Relaxed structures from a DFT study of the (10-11) twin boundary in WC-type WC

They can include metastable forms and reference structures, such as a clean host or a free molecule. Learned potentials proposed many of the starting structures, and made any amorphous part.

One form of the boundary (WC), relaxed in r2SCAN:
{"group": "Cmc2_1", "cell": {"a": 2.913, "b": 7.591, "c": 26.868}, "sites": [["C", "4a", 0, 0.019, 0.2077], ["C", "4a", 0, 0.136, 0.9243], ["C", "4a", 0, 0.1424, 0.4944], ["C", "4a", 0, 0.2995, 0.1336], ["C", "4a", 0, 0.3102, 0.2902], ["C", "4a", 0, 0.4172, 0.8534], ["C", "4a", 0, 0.4216, 0.5649], ["W", "4a", 0, 0.0192, 0.2936], ["W", "4a", 0, 0.1346, 0.576], ["W", "4a", 0, 0.1445, 0.0061], ["W", "4a", 0, 0.2973, 0.366], ["W", "4a", 0, 0.3075, 0.2162], ["W", "4a", 0, 0.4136, 0.6469], ["W", "4a", 0, 0.4234, 0.9358]]}

One form of the boundary (WC), relaxed in r2SCAN:
{"group": "Cmc2_1", "cell": {"a": 2.913, "b": 7.591, "c": 26.564}, "sites": [["C", "4a", 0, 0.0359, 0.1367], ["C", "4a", 0, 0.1255, 0.4241], ["C", "4a", 0, 0.1559, 0.8529], ["C", "4a", 0, 0.2438, 0.7076], ["C", "4a", 0, 0.3155, 0.0664], ["C", "4a", 0, 0.4049, 0.4952], ["C", "4a", 0, 0.4355, 0.7832], ["W", "4a", 0, 0.0422, 0.2197], ["W", "4a", 0, 0.1182, 0.5071], ["W", "4a", 0, 0.161, 0.9362], ["W", "4a", 0, 0.2825, 0.2943], ["W", "4a", 0, 0.323, 0.1489], ["W", "4a", 0, 0.3974, 0.5779], ["W", "4a", 0, 0.4397, 0.8653]]}

The cleaved cell (14 C and 14 W atoms, net moment 0.2 μB), relaxed in r2SCAN:
28
Lattice="2.9127 0 0 -1.4563 3.7953 0 0 0 39.8678" pbc="T T F"
C -0.004 2.424 7.482
W -0.004 0.086 7.763
C 1.452 0.617 9.32
W -0.004 2.255 9.613
C 1.452 2.76 11.194
W 1.452 0.571 11.512
C -0.004 1.077 13.082
W 1.452 2.695 13.393
C -0.004 3.197 14.974
W -0.004 1.02 15.273
C 1.452 1.519 16.819
W -0.004 3.138 17.178
C 1.452 3.653 18.81
W 1.452 1.459 19.038
C 1.452 1.458 21.027
W 1.452 3.664 21.116
C -0.004 3.18 22.723
W 1.452 1.553 23.062
C -0.004 1.046 24.63
W -0.004 3.229 24.939
C 1.452 2.73 26.511
W -0.004 1.111 26.825
C 1.452 0.607 28.396
W 1.452 2.787 28.71
C -0.004 2.286 30.302
W 1.452 0.66 30.592
C -0.004 0.162 32.173
W -0.004 2.355 32.386
